Relaxed structures from a DFT study of Cr(CO)6 adsorbed on hydroxylated anatase TiO2(001), with 4.7 terminal OH per nm²

They can include metastable forms and reference structures, such as a clean host or a free molecule. Learned potentials proposed many of the starting structures, and made any amorphous part.

A slab (C6CrH12O84Ti36), relaxed in r2SCAN+rVV10 with the first 63 atoms held:
139
Lattice="11.3252 0 0 0 11.3252 0 0 0 33" pbc="T T F"
H 8.209 0.358 5
H 1.219 0.565 5.51
H 5.074 3.08 5.616
O 7.602 0.597 5.709
H 11.316 2.146 5.725
O 0.296 0.587 5.818
O 3.492 0.589 5.821
H 3.692 1.567 5.768
H 7.426 2.144 5.76
O 11.254 3.138 5.788
O 4.137 3.077 5.883
O 7.269 3.125 5.881
O 0.017 5.879 6.621
O 3.733 5.895 6.627
O 7.56 5.909 6.598
O 11.28 9.149 6.622
O 3.805 9.166 6.598
O 7.571 9.197 6.658
Ti 11.31 4.165 7.205
Ti 3.755 10.856 7.22
Ti 7.536 10.867 7.233
Ti 3.772 4.221 7.28
Ti 7.527 4.213 7.252
Ti 11.322 10.812 7.269
Ti -0.001 7.499 7.414
Ti 3.772 7.538 7.405
Ti 7.549 7.511 7.417
O 9.453 11.131 7.65
O 5.666 11.151 7.643
O 1.909 3.917 7.657
O 9.411 4.004 7.693
O 5.644 4.198 7.778
O 5.663 7.532 7.775
O 9.434 7.519 7.785
O 1.884 7.566 7.78
O 1.871 10.9 7.752
O 3.765 3.738 9.233
O 7.541 3.722 9.218
O 11.323 3.737 9.187
O 7.551 11.246 9.197
O 11.315 11.25 9.237
O 3.781 11.277 9.204
O 3.774 7.502 9.328
O 7.546 7.479 9.333
O 11.324 7.494 9.337
Ti 1.874 3.714 9.639
Ti 9.431 3.734 9.633
Ti 5.655 11.305 9.639
Ti 9.438 11.298 9.65
Ti 5.659 3.75 9.663
Ti 1.887 7.501 9.727
Ti 5.658 7.518 9.728
Ti 9.437 7.51 9.728
Ti 1.89 11.271 9.658
O 1.877 1.839 10.058
O 5.665 1.846 10.059
O 9.434 1.844 10.06
O 1.883 5.615 10.093
O 5.657 5.631 10.125
O 9.435 5.617 10.103
O 1.894 9.389 10.119
O 5.66 9.404 10.093
O 9.427 9.398 10.096
O 5.644 11.287 11.604
O 9.438 11.295 11.637
O 1.867 3.721 11.671
O 5.668 3.722 11.694
O 9.432 3.724 11.68
O 1.888 7.511 11.672
O 5.659 7.516 11.699
O 9.429 7.508 11.687
O 1.888 11.295 11.657
Ti 1.89 9.414 12.04
Ti 5.653 9.409 12.028
Ti 9.431 9.414 12.028
Ti 5.653 1.828 12.081
Ti 1.883 1.862 12.106
Ti 9.431 1.864 12.098
Ti 1.879 5.612 12.098
Ti 5.667 5.588 12.127
Ti 9.433 5.601 12.128
O 3.771 9.41 12.439
O 7.544 9.409 12.418
O 11.323 9.385 12.422
O 3.761 1.849 12.535
O 7.552 1.814 12.509
O 11.315 1.805 12.55
O 3.777 5.613 12.529
O 11.321 5.598 12.543
O 7.542 5.618 12.579
O 5.669 1.419 13.972
O 1.894 6.023 13.993
O 1.883 9.427 13.992
O 9.433 9.416 13.974
O 5.659 9.479 13.975
O 1.879 1.725 14.098
O 9.412 1.698 14.092
O 5.633 5.789 14.116
O 9.451 5.871 14.073
Ti 7.542 9.401 14.337
Ti 11.322 9.401 14.335
Ti 3.777 9.436 14.364
Ti 0.004 1.431 14.519
Ti 3.788 1.427 14.514
Ti 7.541 1.383 14.476
Ti 0.009 6.086 14.515
Ti 3.77 6.097 14.482
Ti 7.557 6.055 14.562
O 3.8 7.776 15.112
O 7.524 7.776 15.131
O 11.317 7.793 15.14
O 7.599 11.045 15.141
O 11.3 11.088 15.098
O 3.718 11.072 15.155
O 4.108 2.504 15.893
O 7.167 2.5 15.891
O 0.238 5.016 15.904
O 3.425 4.973 15.907
O 11.266 2.475 16.042
H 3.877 3.477 15.97
H 0.086 4.035 16.026
O 7.608 5.052 16.002
H 6.215 2.52 16.113
H 7.531 4.062 16.054
H 2.491 4.973 16.181
H 10.702 2.151 16.756
O 5.652 9.522 17.095
O 9.387 0.589 17.553
O 9.496 7.476 17.562
C 6.546 9.585 17.805
C 8.924 8.31 18.087
C 8.845 11.048 18.073
Cr 7.983 9.67 19.035
C 7.042 10.991 20.011
C 7.139 8.319 20.067
C 9.39 9.728 20.303
O 6.474 0.464 20.597
O 6.633 7.51 20.692
O 10.235 9.764 21.07

A slab (C6CrH12O84Ti36), relaxed in r2SCAN+rVV10 with the first 63 atoms held:
139
Lattice="11.3252 0 0 0 11.3252 0 0 0 33" pbc="T T F"
H 8.209 0.358 5
H 1.219 0.565 5.51
H 5.074 3.08 5.616
O 7.602 0.597 5.709
H 11.316 2.146 5.725
O 0.296 0.587 5.818
O 3.492 0.589 5.821
H 3.692 1.567 5.768
H 7.426 2.144 5.76
O 11.254 3.138 5.788
O 4.137 3.077 5.883
O 7.269 3.125 5.881
O 0.017 5.879 6.621
O 3.733 5.895 6.627
O 7.56 5.909 6.598
O 11.28 9.149 6.622
O 3.805 9.166 6.598
O 7.571 9.197 6.658
Ti 11.31 4.165 7.205
Ti 3.755 10.856 7.22
Ti 7.536 10.867 7.233
Ti 3.772 4.221 7.28
Ti 7.527 4.213 7.252
Ti 11.322 10.812 7.269
Ti -0.001 7.499 7.414
Ti 3.772 7.538 7.405
Ti 7.549 7.511 7.417
O 9.453 11.131 7.65
O 5.666 11.151 7.643
O 1.909 3.917 7.657
O 9.411 4.004 7.693
O 5.644 4.198 7.778
O 5.663 7.532 7.775
O 9.434 7.519 7.785
O 1.884 7.566 7.78
O 1.871 10.9 7.752
O 3.765 3.738 9.233
O 7.541 3.722 9.218
O 11.323 3.737 9.187
O 7.551 11.246 9.197
O 11.315 11.25 9.237
O 3.781 11.277 9.204
O 3.774 7.502 9.328
O 7.546 7.479 9.333
O 11.324 7.494 9.337
Ti 1.874 3.714 9.639
Ti 9.431 3.734 9.633
Ti 5.655 11.305 9.639
Ti 9.438 11.298 9.65
Ti 5.659 3.75 9.663
Ti 1.887 7.501 9.727
Ti 5.658 7.518 9.728
Ti 9.437 7.51 9.728
Ti 1.89 11.271 9.658
O 1.877 1.839 10.058
O 5.665 1.846 10.059
O 9.434 1.844 10.06
O 1.883 5.615 10.093
O 5.657 5.631 10.125
O 9.435 5.617 10.103
O 1.894 9.389 10.119
O 5.66 9.404 10.093
O 9.427 9.398 10.096
O 5.653 11.289 11.607
O 9.437 11.297 11.639
O 1.87 3.72 11.674
O 5.667 3.722 11.694
O 9.432 3.726 11.677
O 1.888 7.509 11.674
O 5.66 7.517 11.699
O 9.427 7.509 11.686
O 1.883 11.291 11.654
Ti 1.884 9.41 12.037
Ti 5.662 9.409 12.027
Ti 9.427 9.416 12.029
Ti 5.656 1.829 12.085
Ti 1.883 1.855 12.107
Ti 9.433 1.87 12.094
Ti 1.879 5.607 12.101
Ti 5.668 5.588 12.124
Ti 9.431 5.605 12.126
O 3.772 9.414 12.427
O 7.545 9.407 12.426
O 11.32 9.379 12.422
O 3.765 1.841 12.53
O 7.555 1.815 12.516
O 11.312 1.807 12.546
O 3.776 5.617 12.532
O 11.323 5.6 12.545
O 7.54 5.616 12.573
O 5.667 1.451 13.985
O 1.896 6.002 14.009
O 1.882 9.416 13.991
O 9.433 9.429 13.974
O 5.661 9.484 13.974
O 1.881 1.674 14.078
O 9.421 1.743 14.102
O 5.633 5.792 14.113
O 9.448 5.878 14.062
Ti 3.776 9.434 14.341
Ti 11.316 9.395 14.334
Ti 7.541 9.413 14.352
Ti 3.782 1.415 14.508
Ti 7.546 1.407 14.487
Ti 11.312 1.425 14.519
Ti 0.004 6.081 14.517
Ti 3.775 6.101 14.482
Ti 7.557 6.061 14.559
O 3.81 7.783 15.112
O 7.529 7.78 15.122
O 11.304 7.79 15.144
O 7.606 11.071 15.129
O 11.317 11.083 15.096
O 3.728 11.057 15.162
O 4.026 2.485 15.907
O 7.177 2.52 15.905
O 0.173 5.01 15.908
O 3.476 4.993 15.933
H 3.846 3.469 15.973
H 0.06 4.027 16.035
O 7.613 5.065 16
O 0.018 2.448 16.056
H 7.548 4.074 16.064
H 6.238 2.521 16.164
H 2.565 5.05 16.264
H 0.492 2.064 16.805
O 5.676 9.552 17.098
O 1.953 7.314 17.545
O 1.827 0.457 17.569
C 4.778 9.573 17.803
C 2.469 8.184 18.072
C 2.408 10.934 18.073
Cr 3.33 9.585 19.026
C 4.206 10.946 20.011
C 4.233 8.277 20.062
C 1.914 9.573 20.285
O 4.735 0.442 20.601
O 4.773 7.494 20.692
O 1.061 9.567 21.044

A slab (C6CrH12O84Ti36), relaxed in r2SCAN+rVV10 with the first 63 atoms held:
139
Lattice="11.3252 0 0 0 11.3252 0 0 0 33" pbc="T T F"
H 8.209 0.358 5
H 1.219 0.565 5.51
H 5.074 3.08 5.616
O 7.602 0.597 5.709
H 11.316 2.146 5.725
O 0.296 0.587 5.818
O 3.492 0.589 5.821
H 3.692 1.567 5.768
H 7.426 2.144 5.76
O 11.254 3.138 5.788
O 4.137 3.077 5.883
O 7.269 3.125 5.881
O 0.017 5.879 6.621
O 3.733 5.895 6.627
O 7.56 5.909 6.598
O 11.28 9.149 6.622
O 3.805 9.166 6.598
O 7.571 9.197 6.658
Ti 11.31 4.165 7.205
Ti 3.755 10.856 7.22
Ti 7.536 10.867 7.233
Ti 3.772 4.221 7.28
Ti 7.527 4.213 7.252
Ti 11.322 10.812 7.269
Ti -0.001 7.499 7.414
Ti 3.772 7.538 7.405
Ti 7.549 7.511 7.417
O 9.453 11.131 7.65
O 5.666 11.151 7.643
O 1.909 3.917 7.657
O 9.411 4.004 7.693
O 5.644 4.198 7.778
O 5.663 7.532 7.775
O 9.434 7.519 7.785
O 1.884 7.566 7.78
O 1.871 10.9 7.752
O 3.765 3.738 9.233
O 7.541 3.722 9.218
O 11.323 3.737 9.187
O 7.551 11.246 9.197
O 11.315 11.25 9.237
O 3.781 11.277 9.204
O 3.774 7.502 9.328
O 7.546 7.479 9.333
O 11.324 7.494 9.337
Ti 1.874 3.714 9.639
Ti 9.431 3.734 9.633
Ti 5.655 11.305 9.639
Ti 9.438 11.298 9.65
Ti 5.659 3.75 9.663
Ti 1.887 7.501 9.727
Ti 5.658 7.518 9.728
Ti 9.437 7.51 9.728
Ti 1.89 11.271 9.658
O 1.877 1.839 10.058
O 5.665 1.846 10.059
O 9.434 1.844 10.06
O 1.883 5.615 10.093
O 5.657 5.631 10.125
O 9.435 5.617 10.103
O 1.894 9.389 10.119
O 5.66 9.404 10.093
O 9.427 9.398 10.096
O 5.647 11.288 11.608
O 9.44 11.295 11.636
O 1.864 3.721 11.673
O 5.666 3.722 11.69
O 9.437 3.724 11.679
O 1.883 7.512 11.672
O 5.66 7.516 11.702
O 9.429 7.51 11.687
O 1.883 11.293 11.654
Ti 1.887 9.412 12.038
Ti 5.656 9.409 12.034
Ti 9.427 9.414 12.028
Ti 5.654 1.83 12.083
Ti 1.885 1.857 12.108
Ti 9.432 1.864 12.097
Ti 1.877 5.609 12.096
Ti 5.667 5.585 12.123
Ti 9.432 5.601 12.124
O 3.769 9.412 12.44
O 7.544 9.411 12.427
O 11.321 9.388 12.428
O 3.762 1.846 12.53
O 7.555 1.816 12.508
O 3.773 5.615 12.524
O 11.32 5.603 12.542
O 11.314 1.807 12.558
O 7.542 5.612 12.569
O 5.668 1.466 13.98
O 1.89 6.023 13.995
O 1.878 9.429 13.993
O 9.434 9.433 13.975
O 5.659 9.484 13.979
O 1.881 1.687 14.085
O 9.415 1.702 14.093
O 5.63 5.744 14.113
O 9.452 5.872 14.068
Ti 7.545 9.405 14.349
Ti 11.318 9.412 14.338
Ti 3.77 9.431 14.36
Ti 3.788 1.423 14.515
Ti 7.542 1.397 14.481
Ti 11.323 1.433 14.528
Ti 0.006 6.1 14.51
Ti 3.774 6.082 14.476
Ti 7.551 6.04 14.554
O 3.833 7.761 15.089
O 7.494 7.758 15.093
O 7.576 11.063 15.13
O 11.307 11.094 15.132
O 11.305 7.806 15.155
O 3.748 11.068 15.154
O 4.048 2.489 15.913
O 7.201 2.509 15.909
O 0.22 5.049 15.918
O 3.411 4.973 15.912
O 11.307 2.499 16.03
H 3.841 3.467 15.98
H 0.079 4.066 16.031
O 7.624 5.058 16.009
H 7.561 4.068 16.068
H 6.263 2.509 16.176
H 2.472 4.975 16.168
H 11.201 2.123 16.914
O 9.082 9.249 17.047
O 2.197 9.286 17.061
C 1.343 9.324 17.819
C 9.931 9.283 17.81
O 11.2 1.074 18.647
C 11.24 11.271 18.857
Cr 11.293 9.414 19.113
C 0.019 7.511 19.239
O 0.056 6.374 19.295
C 9.958 9.504 20.459
C 1.286 9.588 20.468
O 9.158 9.563 21.271
O 2.073 9.703 21.286

A slab (C6CrH12O84Ti36), relaxed in r2SCAN+rVV10 with the first 63 atoms held:
139
Lattice="11.3252 0 0 0 11.3252 0 0 0 33" pbc="T T F"
H 8.209 0.358 5
H 1.219 0.565 5.51
H 5.074 3.08 5.616
O 7.602 0.597 5.709
H 11.316 2.146 5.725
O 0.296 0.587 5.818
O 3.492 0.589 5.821
H 3.692 1.567 5.768
H 7.426 2.144 5.76
O 11.254 3.138 5.788
O 4.137 3.077 5.883
O 7.269 3.125 5.881
O 0.017 5.879 6.621
O 3.733 5.895 6.627
O 7.56 5.909 6.598
O 11.28 9.149 6.622
O 3.805 9.166 6.598
O 7.571 9.197 6.658
Ti 11.31 4.165 7.205
Ti 3.755 10.856 7.22
Ti 7.536 10.867 7.233
Ti 3.772 4.221 7.28
Ti 7.527 4.213 7.252
Ti 11.322 10.812 7.269
Ti -0.001 7.499 7.414
Ti 3.772 7.538 7.405
Ti 7.549 7.511 7.417
O 9.453 11.131 7.65
O 5.666 11.151 7.643
O 1.909 3.917 7.657
O 9.411 4.004 7.693
O 5.644 4.198 7.778
O 5.663 7.532 7.775
O 9.434 7.519 7.785
O 1.884 7.566 7.78
O 1.871 10.9 7.752
O 3.765 3.738 9.233
O 7.541 3.722 9.218
O 11.323 3.737 9.187
O 7.551 11.246 9.197
O 11.315 11.25 9.237
O 3.781 11.277 9.204
O 3.774 7.502 9.328
O 7.546 7.479 9.333
O 11.324 7.494 9.337
Ti 1.874 3.714 9.639
Ti 9.431 3.734 9.633
Ti 5.655 11.305 9.639
Ti 9.438 11.298 9.65
Ti 5.659 3.75 9.663
Ti 1.887 7.501 9.727
Ti 5.658 7.518 9.728
Ti 9.437 7.51 9.728
Ti 1.89 11.271 9.658
O 1.877 1.839 10.058
O 5.665 1.846 10.059
O 9.434 1.844 10.06
O 1.883 5.615 10.093
O 5.657 5.631 10.125
O 9.435 5.617 10.103
O 1.894 9.389 10.119
O 5.66 9.404 10.093
O 9.427 9.398 10.096
O 5.645 11.287 11.604
O 9.438 11.295 11.637
O 1.867 3.721 11.671
O 5.669 3.722 11.694
O 9.432 3.724 11.68
O 1.887 7.511 11.672
O 5.659 7.516 11.699
O 9.43 7.508 11.687
O 1.889 11.295 11.657
Ti 1.89 9.413 12.04
Ti 5.654 9.409 12.028
Ti 9.432 9.414 12.028
Ti 5.653 1.828 12.081
Ti 1.884 1.862 12.106
Ti 9.431 1.864 12.097
Ti 1.88 5.612 12.098
Ti 5.668 5.588 12.127
Ti 9.434 5.601 12.128
O 3.771 9.41 12.439
O 7.544 9.409 12.418
O 11.323 9.386 12.421
O 3.762 1.848 12.534
O 7.552 1.814 12.51
O 11.315 1.805 12.549
O 3.777 5.612 12.529
O 11.321 5.597 12.543
O 7.542 5.618 12.579
O 5.668 1.423 13.973
O 1.894 6.024 13.993
O 1.883 9.427 13.991
O 9.434 9.418 13.974
O 5.66 9.479 13.975
O 1.879 1.726 14.097
O 9.412 1.699 14.093
O 5.633 5.789 14.115
O 9.451 5.871 14.072
Ti 7.542 9.402 14.336
Ti 11.323 9.402 14.334
Ti 3.778 9.435 14.363
Ti 0.004 1.432 14.518
Ti 3.788 1.427 14.514
Ti 7.541 1.384 14.476
Ti 0.01 6.088 14.515
Ti 3.769 6.097 14.482
Ti 7.557 6.056 14.561
O 3.8 7.776 15.112
O 7.524 7.777 15.13
O 11.317 7.794 15.139
O 7.598 11.047 15.14
O 11.301 11.089 15.098
O 3.718 11.072 15.154
O 4.103 2.503 15.896
O 7.17 2.501 15.892
O 0.241 5.019 15.905
O 3.424 4.974 15.908
O 11.267 2.478 16.041
H 3.873 3.475 15.971
H 0.088 4.038 16.026
O 7.608 5.054 16.002
H 6.221 2.518 16.12
H 7.533 4.064 16.055
H 2.49 4.974 16.18
H 10.703 2.157 16.756
O 5.644 9.527 17.083
O 9.387 0.594 17.536
O 9.488 7.486 17.559
C 6.537 9.594 17.793
C 8.915 8.32 18.081
C 8.84 11.056 18.057
Cr 7.974 9.685 19.023
C 7.034 11.015 19.988
C 7.124 8.342 20.062
C 9.38 9.747 20.292
O 6.467 0.494 20.566
O 6.614 7.539 20.692
O 10.226 9.786 21.057
